Relaxed structures from a DFT study of C at the coincidence interface of Mo(110) with N-terminated TiN(111)

They can include metastable forms and reference structures, such as a clean host or a free molecule. Learned potentials proposed many of the starting structures, and made any amorphous part.

A periodic cell (Mo83N52Ti39), relaxed in r2SCAN with the first 40 atoms held:
174
Lattice="7.2762 2.5725 0 -1.819 12.8626 0 -0.2757 -3.5504 21.373" pbc="T T T"
Ti 0.015 -1.74 17.378
Ti 2.944 -1.738 17.407
Ti 1.447 0.794 17.412
Ti 4.363 0.821 17.388
Ti 2.827 3.326 17.446
Ti 5.783 3.336 17.439
Ti 4.052 11.103 17.44
Ti -0.108 3.313 17.484
Ti 4.223 5.902 17.507
Ti -0.28 8.522 17.497
Ti 1.272 5.947 17.57
Ti 2.655 8.497 17.606
Ti 5.615 8.504 17.551
N -0.018 -0.075 18.58
N 2.939 -0.001 18.638
N 1.364 2.379 18.619
N 4.292 2.438 18.578
N 1.493 -2.5 18.743
N 5.896 0.07 18.739
N 2.763 4.922 18.721
N 5.657 4.893 18.734
N -0.099 4.889 18.769
N 4.308 7.502 18.804
N 2.532 10.395 18.79
N 5.403 10.395 18.83
N 1.118 7.726 18.938
Mo 1.327 3.854 20.045
Mo 0.167 -1.526 20.117
Mo 2.932 -1.48 20.129
Mo 4.039 3.883 20.07
Mo 5.771 6.43 20.092
Mo 2.882 6.502 20.074
Mo -0.609 1.146 20.228
Mo 2.06 1.147 20.243
Mo 4.737 1.131 20.185
Mo -0.511 8.806 20.2
Mo 3.935 11.397 20.162
Mo 0.17 6.25 20.304
Mo 4.79 8.903 20.287
Mo 2.164 9.014 20.381
Mo 1.467 3.444 1.006
Mo 4.18 3.448 1.034
Mo 6.904 3.445 1.046
Mo 5.999 6.039 0.967
Mo 0.531 6.061 1.004
Mo 3.252 6.059 0.968
Mo 2.37 8.623 1.019
Mo 5.08 8.642 1.014
Mo 2.341 0.891 1.077
Mo -0.379 8.597 1.102
Mo -1.288 11.188 1.118
Mo 1.446 11.169 1.127
Mo 4.177 11.163 1.109
Mo 3.267 13.775 1.146
Mo 0.508 2.188 3.274
Mo 3.231 2.186 3.291
Mo 5.969 2.186 3.299
Mo -0.363 4.756 3.252
Mo 2.353 4.759 3.251
Mo 5.065 4.758 3.264
Mo 1.47 7.32 3.28
Mo 4.194 7.325 3.259
Mo 0.538 9.883 3.321
Mo 3.275 9.886 3.308
Mo 6.009 9.885 3.295
Mo -0.396 12.466 3.307
Mo 2.337 12.465 3.324
Mo 5.076 12.46 3.334
Mo 2.336 0.888 5.507
Mo 1.442 3.477 5.484
Mo 4.167 3.477 5.48
Mo 6.891 3.469 5.495
Mo 0.543 6.038 5.498
Mo 3.272 6.042 5.502
Mo 5.997 6.044 5.496
Mo -0.379 8.6 5.523
Mo 2.357 8.602 5.51
Mo 5.089 8.607 5.501
Mo -1.307 11.165 5.511
Mo 1.423 11.166 5.519
Mo 4.16 11.168 5.523
Mo 3.242 13.74 5.51
Mo 1.361 -0.437 7.727
Mo 5.929 2.148 7.701
Mo 0.552 2.2 7.73
Mo 3.234 2.167 7.699
Mo -0.304 4.798 7.713
Mo 2.424 4.799 7.717
Mo 5.136 4.79 7.734
Mo 1.499 7.338 7.744
Mo 4.239 7.355 7.727
Mo -1.251 7.317 7.76
Mo 0.501 9.86 7.77
Mo 3.266 9.871 7.767
Mo 2.27 12.423 7.751
Mo 5.015 12.426 7.765
Mo 4.572 0.785 10.041
Mo 2.673 8.443 10.044
Mo 5.572 8.437 10.047
Mo -0.213 8.454 10.042
Mo 4.181 11.034 10.033
Mo -1.597 11.068 10.02
Mo 1.297 11.051 10.023
Mo 1.595 0.758 10.064
Mo -0.151 3.315 10.062
Mo 2.833 3.304 10.058
Mo 5.853 3.302 10.067
Mo 1.224 5.869 10.057
Mo 4.17 5.879 10.065
N 3.05 -0.063 11.287
N 0.074 -0.042 11.287
N 1.364 2.539 11.314
N 4.351 2.544 11.297
N 2.726 5.076 11.343
N 5.678 5.093 11.331
N 1.23 7.602 11.348
N -0.197 10.194 11.314
N 2.703 10.178 11.327
N 5.604 10.17 11.338
N 4.168 12.781 11.295
N -0.216 5.062 11.35
N 4.139 7.616 11.352
Ti 1.523 -0.923 12.518
Ti 2.896 1.675 12.527
Ti 5.852 1.657 12.513
Ti 2.644 11.923 12.533
Ti -0.061 1.677 12.553
Ti 1.316 4.232 12.589
Ti 4.262 4.243 12.575
Ti -0.202 6.77 12.615
Ti 2.723 6.78 12.613
Ti 5.652 6.787 12.606
Ti -1.702 9.338 12.562
Ti 1.228 9.338 12.591
Ti 4.151 9.339 12.604
N 0.066 -1.794 13.73
N 1.456 0.783 13.718
N 4.4 0.784 13.717
N 5.779 3.357 13.732
N -0.121 3.363 13.784
N 2.826 3.359 13.758
N 1.273 5.93 13.813
N 4.209 5.933 13.804
N -0.234 8.483 13.796
N 2.69 8.485 13.813
N 5.617 8.495 13.817
N 1.181 11.062 13.752
N 4.111 11.056 13.774
Ti 0.007 -0.078 14.975
Ti 2.95 -0.087 14.981
Ti 5.879 -0.091 14.998
Ti 1.381 2.479 14.983
Ti 4.337 2.494 14.98
Ti 2.764 5.051 15.032
Ti 5.711 5.052 15.005
Ti -0.283 10.198 15.022
Ti 2.654 10.196 15.05
Ti -0.172 5.05 15.068
Ti 1.238 7.628 15.098
Ti 4.165 7.63 15.09
Ti 5.589 10.203 15.072
N 1.484 -0.925 16.183
N 4.42 -0.925 16.213
N -0.066 1.631 16.208
N 2.881 1.639 16.181
N 5.822 1.646 16.174
N 4.268 4.202 16.238
N -1.74 9.358 16.248
N 1.318 4.205 16.283
N -0.21 6.77 16.339
N 2.721 6.771 16.342
N 5.66 6.769 16.307
N 1.204 9.348 16.3
N 4.124 9.342 16.336

A slab (CMo83N52Ti39), relaxed in r2SCAN with the first 40 atoms held:
175
Lattice="7.2762 2.5725 0 -1.819 12.8626 0 0 0 32.88" pbc="T T F"
Ti 1.447 0.794 12.41
Ti 2.827 3.326 12.444
Ti 5.783 3.336 12.438
Ti 1.125 11.125 12.406
Ti 4.052 11.103 12.439
Ti 2.544 13.684 12.387
Ti 5.472 13.695 12.376
Ti -0.108 3.313 12.483
Ti 4.223 5.902 12.506
Ti -0.28 8.522 12.495
Ti 5.615 8.504 12.55
Ti 1.272 5.947 12.568
Ti 2.655 8.497 12.605
N 1.364 2.379 13.618
N 4.292 2.438 13.577
N 1.12 12.862 13.637
N 5.439 15.36 13.578
N 2.763 4.922 13.72
N 5.657 4.893 13.733
N -0.326 10.363 13.742
N 4.077 12.933 13.737
N -0.099 4.889 13.768
N 4.308 7.502 13.803
N 2.532 10.395 13.789
N 5.403 10.395 13.829
N 1.118 7.726 13.937
Mo 1.327 3.854 15.044
Mo 4.039 3.883 15.068
Mo 5.771 6.43 15.09
Mo 2.882 6.502 15.072
Mo 1.113 11.383 15.127
Mo 5.624 13.909 15.115
Mo 2.06 1.147 15.241
Mo 6.667 3.719 15.226
Mo -0.511 8.806 15.199
Mo 3.935 11.397 15.161
Mo 2.918 13.994 15.183
Mo 0.17 6.25 15.302
Mo 4.79 8.903 15.285
Mo 2.164 9.014 15.379
N 1.363 2.516 6.519
N 4.303 2.508 6.507
N 5.699 5.094 6.538
N -0.303 10.194 6.532
N 1.09 12.778 6.503
N 4.032 12.771 6.515
N 5.425 15.36 6.5
N -0.176 5.085 6.577
N 2.76 5.092 6.558
N 1.231 7.635 6.587
N 4.164 7.645 6.587
N 2.636 10.193 6.555
N 5.572 10.198 6.574
Ti -0.104 1.63 7.283
Ti 2.834 1.625 7.273
Ti 1.299 4.21 7.331
Ti 4.235 4.208 7.303
Ti 1.163 9.346 7.35
Ti -0.384 11.911 7.28
Ti 2.557 11.912 7.297
Ti 5.498 11.915 7.321
Ti 3.953 14.485 7.274
Ti -0.235 6.782 7.384
Ti 2.702 6.784 7.379
Ti 5.639 6.787 7.359
Ti 4.104 9.349 7.372
N 1.432 0.797 8.807
N 2.82 3.378 8.849
N 5.766 3.375 8.822
N 1.159 11.055 8.845
N 2.554 13.647 8.806
N 5.497 13.635 8.82
N -0.117 3.372 8.877
N 1.287 5.933 8.917
N 4.218 5.938 8.901
N -0.246 8.485 8.899
N 2.691 8.492 8.92
N 5.625 8.498 8.921
N 4.093 11.053 8.873
Ti 1.372 2.463 9.945
Ti 5.439 15.339 9.95
Ti 4.321 2.474 9.951
Ti 5.705 5.048 9.968
Ti 2.761 5.055 10.002
Ti -0.303 10.201 9.984
Ti 2.642 10.195 10.017
Ti 5.591 10.205 10.05
Ti 1.106 12.768 9.954
Ti 4.034 12.773 9.964
Ti -0.167 5.066 10.06
Ti 1.248 7.634 10.095
Ti 4.177 7.643 10.088
N -0.066 1.634 11.197
N 2.874 1.64 11.173
N 4.272 4.203 11.226
N -0.345 11.934 11.176
N 2.589 11.936 11.207
N 5.526 11.935 11.243
N 3.993 14.505 11.169
N 1.328 4.204 11.272
N -0.211 6.778 11.333
N 2.729 6.773 11.337
N 5.67 6.769 11.3
N 1.194 9.359 11.295
N 4.12 9.353 11.33
Mo 2.982 2.507 17.342
Mo 5.73 2.488 17.34
Mo 0.26 2.51 17.375
Mo 2.1 5.073 17.383
Mo 4.808 5.09 17.383
Mo -0.624 12.754 17.375
Mo 2.092 12.762 17.406
Mo 4.813 12.759 17.42
Mo -0.644 5.045 17.471
Mo 1.176 7.625 17.497
Mo 3.909 7.617 17.48
Mo 0.253 10.207 17.454
Mo 2.998 10.229 17.518
Mo 5.719 10.213 17.485
Mo 2.084 1.203 19.625
Mo 1.205 3.762 19.647
Mo 3.921 3.771 19.619
Mo 6.645 3.774 19.617
Mo -1.582 11.501 19.65
Mo 2.976 14.067 19.647
Mo 0.274 6.335 19.68
Mo 3.006 6.336 19.663
Mo 5.74 6.334 19.652
Mo -0.664 8.922 19.686
Mo 2.078 8.917 19.691
Mo 4.818 8.912 19.695
Mo 1.141 11.498 19.661
Mo 3.883 11.498 19.671
Mo 0.283 2.492 21.858
Mo 2.998 2.478 21.9
Mo 5.718 2.49 21.871
Mo 2.105 5.048 21.884
Mo 4.823 5.049 21.863
Mo -0.631 5.055 21.879
Mo 1.175 7.625 21.885
Mo 3.91 7.626 21.887
Mo 0.244 10.203 21.876
Mo 2.986 10.211 21.884
Mo 5.712 10.209 21.9
Mo -0.653 12.785 21.881
Mo 2.075 12.792 21.872
Mo 4.799 12.795 21.907
Mo 2.095 1.206 24.141
Mo 1.198 3.774 24.131
Mo 3.942 3.776 24.133
Mo 6.673 3.788 24.062
Mo 0.27 6.342 24.127
Mo 2.997 6.347 24.123
Mo 5.743 6.348 24.119
Mo -0.668 8.913 24.135
Mo 2.069 8.91 24.125
Mo 4.816 8.909 24.128
Mo -1.57 11.489 24.148
Mo 1.126 11.48 24.072
Mo 3.86 11.489 24.139
Mo 2.993 14.065 24.14
Mo 3.129 2.539 26.201
Mo 4.864 5.093 26.224
Mo 2.945 10.171 26.228
Mo 4.676 12.723 26.204
Mo 0.318 2.597 26.265
Mo 6.119 2.725 26.26
Mo -0.612 5.06 26.27
Mo 2.114 5.099 26.254
Mo 1.154 7.626 26.267
Mo 3.909 7.628 26.254
Mo 0.213 10.096 26.265
Mo 5.697 10.163 26.253
Mo 1.69 12.537 26.267
C 2.994 14.064 26.506

A slab (Mo83N52Ti39), relaxed in r2SCAN with the first 40 atoms held:
174
Lattice="7.2762 2.5725 0 -1.819 12.8626 0 0 0 32.88" pbc="T T F"
Ti 1.447 0.794 12.41
Ti 2.827 3.326 12.444
Ti 5.783 3.336 12.438
Ti 1.125 11.125 12.406
Ti 4.052 11.103 12.439
Ti 2.544 13.684 12.387
Ti 5.472 13.695 12.376
Ti -0.108 3.313 12.483
Ti 4.223 5.902 12.506
Ti -0.28 8.522 12.495
Ti 5.615 8.504 12.55
Ti 1.272 5.947 12.568
Ti 2.655 8.497 12.605
N 1.364 2.379 13.618
N 4.292 2.438 13.577
N 1.12 12.862 13.637
N 5.439 15.36 13.578
N 2.763 4.922 13.72
N 5.657 4.893 13.733
N -0.326 10.363 13.742
N 4.077 12.933 13.737
N -0.099 4.889 13.768
N 4.308 7.502 13.803
N 2.532 10.395 13.789
N 5.403 10.395 13.829
N 1.118 7.726 13.937
Mo 1.327 3.854 15.044
Mo 4.039 3.883 15.068
Mo 5.771 6.43 15.09
Mo 2.882 6.502 15.072
Mo 1.113 11.383 15.127
Mo 5.624 13.909 15.115
Mo 2.06 1.147 15.241
Mo 6.667 3.719 15.226
Mo -0.511 8.806 15.199
Mo 3.935 11.397 15.161
Mo 2.918 13.994 15.183
Mo 0.17 6.25 15.302
Mo 4.79 8.903 15.285
Mo 2.164 9.014 15.379
N 1.363 2.516 6.519
N 4.303 2.508 6.506
N 5.698 5.094 6.538
N -0.303 10.194 6.533
N 1.09 12.778 6.503
N 4.032 12.771 6.515
N 5.425 15.36 6.5
N -0.176 5.085 6.577
N 2.76 5.092 6.558
N 1.23 7.635 6.588
N 4.164 7.645 6.587
N 2.636 10.193 6.555
N 5.572 10.198 6.574
Ti -0.105 1.63 7.282
Ti 2.834 1.625 7.273
Ti 1.299 4.21 7.331
Ti 4.235 4.208 7.304
Ti -0.384 11.911 7.28
Ti 2.557 11.912 7.297
Ti 5.498 11.915 7.321
Ti 3.952 14.485 7.273
Ti -0.235 6.782 7.385
Ti 2.702 6.784 7.379
Ti 5.639 6.787 7.36
Ti 1.163 9.346 7.35
Ti 4.104 9.349 7.372
N 1.431 0.797 8.807
N 2.82 3.378 8.849
N 5.766 3.375 8.823
N 1.159 11.055 8.845
N 2.554 13.647 8.806
N 5.497 13.635 8.82
N -0.118 3.372 8.877
N 1.287 5.933 8.917
N 4.218 5.938 8.902
N -0.246 8.485 8.899
N 2.691 8.492 8.92
N 5.624 8.498 8.921
N 4.093 11.053 8.874
Ti 1.372 2.464 9.945
Ti 5.439 15.339 9.95
Ti 4.321 2.474 9.95
Ti 5.705 5.049 9.968
Ti 2.761 5.056 10.002
Ti -0.304 10.201 9.984
Ti 2.642 10.195 10.018
Ti 1.105 12.768 9.954
Ti 4.034 12.772 9.964
Ti -0.167 5.067 10.06
Ti 1.248 7.634 10.096
Ti 4.177 7.643 10.088
Ti 5.591 10.205 10.05
N -0.066 1.634 11.197
N 2.874 1.64 11.173
N 4.272 4.203 11.226
N -0.345 11.934 11.176
N 2.589 11.936 11.207
N 5.525 11.936 11.243
N 3.993 14.505 11.169
N 1.328 4.204 11.272
N -0.211 6.778 11.333
N 2.729 6.773 11.338
N 5.67 6.769 11.3
N 1.194 9.359 11.295
N 4.12 9.353 11.33
Mo 2.983 2.509 17.342
Mo 5.729 2.489 17.339
Mo 0.261 2.512 17.373
Mo 2.1 5.075 17.384
Mo 4.808 5.092 17.385
Mo -0.623 12.756 17.379
Mo 2.092 12.763 17.405
Mo 4.814 12.76 17.42
Mo -0.645 5.047 17.472
Mo 1.177 7.626 17.498
Mo 3.91 7.618 17.481
Mo 0.252 10.208 17.452
Mo 2.999 10.23 17.519
Mo 5.721 10.213 17.486
Mo 2.081 1.207 19.625
Mo 1.202 3.766 19.644
Mo 3.922 3.774 19.616
Mo 6.642 3.774 19.62
Mo -1.578 11.502 19.649
Mo 2.977 14.07 19.643
Mo 0.276 6.338 19.68
Mo 3.006 6.339 19.665
Mo 5.741 6.334 19.654
Mo -0.659 8.925 19.683
Mo 2.079 8.922 19.693
Mo 4.818 8.915 19.697
Mo 1.145 11.505 19.663
Mo 3.885 11.5 19.667
Mo 0.272 2.485 21.872
Mo 2.989 2.483 21.887
Mo 5.718 2.497 21.876
Mo -0.632 5.054 21.885
Mo 2.098 5.052 21.88
Mo 4.822 5.051 21.87
Mo 1.177 7.634 21.891
Mo 3.911 7.629 21.884
Mo 0.258 10.218 21.889
Mo 2.989 10.219 21.891
Mo 5.722 10.212 21.894
Mo -0.652 12.789 21.886
Mo 2.079 12.793 21.876
Mo 4.812 12.799 21.894
Mo 2.086 1.201 24.125
Mo 1.177 3.772 24.129
Mo 3.907 3.771 24.116
Mo 6.657 3.761 24.124
Mo 0.271 6.347 24.13
Mo 5.727 6.342 24.112
Mo 2.995 6.351 24.127
Mo -0.643 8.926 24.134
Mo 2.088 8.925 24.117
Mo 4.823 8.916 24.132
Mo -1.557 11.505 24.131
Mo 1.144 11.516 24.133
Mo 3.899 11.502 24.121
Mo 2.994 14.071 24.118
Mo 0.255 2.549 26.221
Mo 3.059 2.525 26.206
Mo 5.692 2.497 26.211
Mo 2.115 5.077 26.246
Mo 4.854 5.074 26.237
Mo 3.91 7.635 26.242
Mo 0.281 10.155 26.222
Mo 2.958 10.203 26.24
Mo 5.7 10.197 26.244
Mo 4.747 12.75 26.208
Mo 2.117 12.775 26.216
Mo -0.606 5.041 26.255
Mo 1.151 7.657 26.252

A slab (CMo83N52Ti39), relaxed in r2SCAN with the first 40 atoms held:
175
Lattice="7.2762 2.5725 0 -1.819 12.8626 0 0 0 32.88" pbc="T T F"
Ti 1.447 0.794 12.41
Ti 2.827 3.326 12.444
Ti 5.783 3.336 12.438
Ti 1.125 11.125 12.406
Ti 4.052 11.103 12.439
Ti 2.544 13.684 12.387
Ti 5.472 13.695 12.376
Ti -0.108 3.313 12.483
Ti 4.223 5.902 12.506
Ti -0.28 8.522 12.495
Ti 5.615 8.504 12.55
Ti 1.272 5.947 12.568
Ti 2.655 8.497 12.605
N 1.364 2.379 13.618
N 4.292 2.438 13.577
N 1.12 12.862 13.637
N 5.439 15.36 13.578
N 2.763 4.922 13.72
N 5.657 4.893 13.733
N -0.326 10.363 13.742
N 4.077 12.933 13.737
N -0.099 4.889 13.768
N 4.308 7.502 13.803
N 2.532 10.395 13.789
N 5.403 10.395 13.829
N 1.118 7.726 13.937
Mo 1.327 3.854 15.044
Mo 4.039 3.883 15.068
Mo 5.771 6.43 15.09
Mo 2.882 6.502 15.072
Mo 1.113 11.383 15.127
Mo 5.624 13.909 15.115
Mo 2.06 1.147 15.241
Mo 6.667 3.719 15.226
Mo -0.511 8.806 15.199
Mo 3.935 11.397 15.161
Mo 2.918 13.994 15.183
Mo 0.17 6.25 15.302
Mo 4.79 8.903 15.285
Mo 2.164 9.014 15.379
N 1.363 2.516 6.518
N 4.303 2.508 6.506
N 5.698 5.094 6.538
N -0.303 10.194 6.532
N 1.09 12.778 6.502
N 4.032 12.771 6.514
N 5.425 15.36 6.5
N -0.176 5.085 6.577
N 2.76 5.092 6.558
N 1.231 7.635 6.587
N 4.165 7.645 6.587
N 2.635 10.193 6.555
N 5.572 10.198 6.574
Ti -0.105 1.63 7.282
Ti 2.834 1.625 7.273
Ti 1.299 4.21 7.33
Ti 4.235 4.208 7.303
Ti 1.163 9.346 7.35
Ti -0.384 11.912 7.28
Ti 2.557 11.912 7.297
Ti 5.498 11.915 7.321
Ti 3.952 14.485 7.273
Ti -0.235 6.782 7.384
Ti 2.702 6.784 7.378
Ti 5.639 6.787 7.359
Ti 4.104 9.35 7.372
N 1.431 0.797 8.807
N 2.82 3.378 8.849
N 5.766 3.375 8.822
N 1.159 11.055 8.845
N 2.554 13.647 8.806
N 5.497 13.635 8.82
N -0.118 3.372 8.876
N 1.287 5.933 8.916
N 4.218 5.938 8.901
N -0.246 8.485 8.898
N 2.691 8.492 8.92
N 5.625 8.498 8.921
N 4.093 11.053 8.873
Ti 1.372 2.464 9.945
Ti 5.439 15.339 9.949
Ti 4.322 2.474 9.951
Ti 5.706 5.049 9.968
Ti 2.761 5.055 10.001
Ti -0.303 10.201 9.984
Ti 2.642 10.196 10.017
Ti 5.59 10.205 10.05
Ti 1.105 12.768 9.954
Ti 4.034 12.773 9.964
Ti -0.167 5.067 10.06
Ti 1.248 7.635 10.095
Ti 4.177 7.643 10.088
N -0.066 1.634 11.197
N 2.874 1.64 11.173
N 4.273 4.203 11.227
N -0.345 11.935 11.176
N 2.589 11.936 11.207
N 5.526 11.935 11.243
N 3.993 14.505 11.169
N 1.329 4.203 11.272
N -0.211 6.778 11.333
N 2.729 6.773 11.337
N 5.67 6.769 11.3
N 1.194 9.359 11.295
N 4.12 9.354 11.329
Mo 2.98 2.507 17.339
Mo 5.727 2.489 17.34
Mo 0.259 2.513 17.376
Mo 2.097 5.076 17.39
Mo 4.807 5.092 17.381
Mo -0.626 12.756 17.375
Mo 2.092 12.76 17.409
Mo 4.813 12.759 17.418
Mo -0.649 5.048 17.47
Mo 1.176 7.623 17.494
Mo 3.91 7.617 17.482
Mo 0.252 10.204 17.456
Mo 2.997 10.225 17.516
Mo 5.715 10.213 17.49
Mo 2.078 1.206 19.626
Mo 1.19 3.77 19.637
Mo 3.916 3.771 19.619
Mo 6.636 3.774 19.62
Mo -1.582 11.501 19.642
Mo 2.974 14.069 19.635
Mo 0.265 6.34 19.682
Mo 3.002 6.335 19.664
Mo 5.737 6.335 19.662
Mo -0.656 8.922 19.678
Mo 2.082 8.915 19.693
Mo 4.813 8.914 19.704
Mo 1.147 11.496 19.659
Mo 3.883 11.5 19.682
Mo 0.25 2.476 21.882
Mo 2.982 2.488 21.863
Mo 5.715 2.493 21.872
Mo 2.072 5.041 21.866
Mo 4.813 5.05 21.864
Mo -0.65 5.051 21.903
Mo 1.173 7.63 21.888
Mo 3.908 7.63 21.901
Mo 0.27 10.226 21.876
Mo 2.994 10.213 21.909
Mo 5.714 10.205 21.904
Mo -0.648 12.787 21.866
Mo 2.087 12.799 21.886
Mo 4.803 12.79 21.874
Mo 2.078 1.204 24.105
Mo 3.907 3.741 24.108
Mo 1.14 3.755 24.127
Mo 6.625 3.754 24.107
Mo 2.954 6.285 24.077
Mo 0.237 6.355 24.15
Mo -0.614 8.978 24.079
Mo -1.571 11.527 24.11
Mo 1.196 11.511 24.129
Mo 2.987 14.087 24.106
Mo 5.689 6.326 24.153
Mo 2.105 8.907 24.151
Mo 4.809 8.918 24.16
Mo 3.926 11.513 24.155
Mo 0.293 2.471 26.211
Mo 2.929 2.477 26.23
Mo 4.819 4.969 26.203
Mo -0.596 12.786 26.231
Mo 2.043 12.796 26.212
Mo 4.792 12.87 26.202
Mo 2.05 4.955 26.253
Mo -0.714 5.089 26.255
Mo 3.714 7.322 26.294
Mo 1.171 7.633 26.251
Mo 3.054 10.176 26.254
Mo 0.289 10.314 26.253
Mo 5.902 10.517 26.293
C 4.808 8.919 26.715

A slab (CMo83N52Ti39), relaxed in r2SCAN with the first 40 atoms held:
175
Lattice="7.2762 2.5725 0 -1.819 12.8626 0 0 0 32.88" pbc="T T F"
Ti 1.447 0.794 12.41
Ti 2.827 3.326 12.444
Ti 5.783 3.336 12.438
Ti 1.125 11.125 12.406
Ti 4.052 11.103 12.439
Ti 2.544 13.684 12.387
Ti 5.472 13.695 12.376
Ti -0.108 3.313 12.483
Ti 4.223 5.902 12.506
Ti -0.28 8.522 12.495
Ti 5.615 8.504 12.55
Ti 1.272 5.947 12.568
Ti 2.655 8.497 12.605
N 1.364 2.379 13.618
N 4.292 2.438 13.577
N 1.12 12.862 13.637
N 5.439 15.36 13.578
N 2.763 4.922 13.72
N 5.657 4.893 13.733
N -0.326 10.363 13.742
N 4.077 12.933 13.737
N -0.099 4.889 13.768
N 4.308 7.502 13.803
N 2.532 10.395 13.789
N 5.403 10.395 13.829
N 1.118 7.726 13.937
Mo 1.327 3.854 15.044
Mo 4.039 3.883 15.068
Mo 5.771 6.43 15.09
Mo 2.882 6.502 15.072
Mo 1.113 11.383 15.127
Mo 5.624 13.909 15.115
Mo 2.06 1.147 15.241
Mo 6.667 3.719 15.226
Mo -0.511 8.806 15.199
Mo 3.935 11.397 15.161
Mo 2.918 13.994 15.183
Mo 0.17 6.25 15.302
Mo 4.79 8.903 15.285
Mo 2.164 9.014 15.379
C 2.686 8.485 6.276
N 1.365 2.503 6.506
N 4.302 2.497 6.491
N -0.191 5.117 6.542
N 5.681 5.139 6.521
N 1.509 7.786 6.485
N 3.885 7.815 6.468
N 2.669 9.856 6.464
N 1.118 12.737 6.488
N 4.011 12.721 6.49
N 5.415 15.354 6.496
N 2.761 5.1 6.619
N -0.275 10.186 6.597
N 5.62 10.185 6.631
Ti 2.549 11.855 7.245
Ti -0.116 1.628 7.289
Ti 2.84 1.603 7.285
Ti 1.285 4.164 7.349
Ti 4.248 4.171 7.334
Ti -0.145 6.8 7.346
Ti 5.625 6.804 7.307
Ti -0.408 11.942 7.318
Ti 3.936 14.464 7.28
Ti 5.488 11.947 7.364
Ti 1.042 9.427 7.64
Ti 2.738 6.615 7.667
Ti 4.282 9.412 7.682
N 1.426 0.781 8.766
N -0.132 3.383 8.804
N 2.814 3.36 8.821
N 5.75 3.374 8.782
N 1.183 11.056 8.818
N 4.092 11.059 8.835
N 2.55 13.622 8.751
N 5.485 13.629 8.798
N 1.27 5.949 8.875
N 4.232 5.955 8.859
N -0.222 8.476 8.884
N 5.646 8.493 8.851
N 2.712 8.492 8.996
Ti 4.312 2.469 9.949
Ti 1.361 2.465 9.95
Ti -0.165 5.083 10.047
Ti 5.687 5.065 9.978
Ti -0.318 10.218 10.041
Ti 1.103 12.754 9.952
Ti 4.027 12.769 9.968
Ti 5.426 15.351 9.96
Ti 2.765 5.027 10.066
Ti 2.656 10.185 10.108
Ti 5.636 10.226 10.104
Ti 1.27 7.641 10.169
Ti 4.177 7.653 10.161
N -0.072 1.631 11.188
N 2.865 1.638 11.165
N 4.275 4.189 11.229
N -0.352 11.947 11.183
N 2.588 11.946 11.214
N 3.987 14.504 11.163
N 1.318 4.193 11.276
N 5.684 6.762 11.302
N 1.191 9.365 11.319
N 5.52 11.945 11.263
N -0.204 6.773 11.352
N 2.739 6.766 11.353
N 4.133 9.359 11.353
Mo 2.98 2.505 17.337
Mo 5.727 2.487 17.341
Mo 0.258 2.51 17.375
Mo 2.098 5.073 17.388
Mo 4.806 5.09 17.384
Mo -0.624 12.754 17.374
Mo 2.094 12.761 17.406
Mo 4.815 12.761 17.418
Mo -0.647 5.047 17.469
Mo 1.175 7.622 17.495
Mo 3.907 7.617 17.483
Mo 0.254 10.206 17.454
Mo 3 10.227 17.52
Mo 5.719 10.214 17.492
Mo 2.082 1.204 19.626
Mo 1.199 3.769 19.638
Mo 3.922 3.773 19.626
Mo 6.64 3.775 19.619
Mo 2.976 14.068 19.646
Mo 0.274 6.334 19.681
Mo 3.007 6.338 19.664
Mo 5.738 6.334 19.655
Mo -0.661 8.914 19.678
Mo 2.077 8.918 19.695
Mo 4.815 8.909 19.697
Mo -1.58 11.5 19.652
Mo 1.144 11.497 19.663
Mo 3.881 11.5 19.678
Mo 0.258 2.481 21.86
Mo 2.981 2.485 21.876
Mo 5.707 2.478 21.882
Mo 2.09 5.043 21.887
Mo -0.64 5.052 21.89
Mo 4.811 5.051 21.866
Mo 1.178 7.626 21.895
Mo 3.906 7.624 21.897
Mo 0.264 10.215 21.884
Mo 2.992 10.204 21.887
Mo 5.72 10.213 21.901
Mo -0.655 12.784 21.864
Mo 2.083 12.8 21.882
Mo 4.813 12.788 21.886
Mo 2.103 1.186 24.098
Mo 1.188 3.773 24.109
Mo 3.935 3.758 24.127
Mo 6.638 3.787 24.05
Mo 0.264 6.341 24.138
Mo 2.998 6.341 24.138
Mo 5.74 6.341 24.149
Mo -0.666 8.912 24.116
Mo 4.803 8.911 24.143
Mo -1.579 11.522 24.123
Mo 1.156 11.482 24.061
Mo 3.862 11.506 24.131
Mo 2.992 14.065 24.145
Mo 2.061 8.915 24.154
Mo 0.35 2.424 26.227
Mo 3.057 2.562 26.183
Mo 4.872 5.048 26.209
Mo 2.106 5.056 26.233
Mo 0.16 10.243 26.236
Mo 2.924 10.212 26.214
Mo 5.688 10.193 26.235
Mo 4.732 12.672 26.201
Mo -0.638 5.045 26.259
Mo 1.165 7.637 26.257
Mo 3.903 7.625 26.257
Mo 0.575 12.745 26.397
Mo 5.341 15.369 26.406
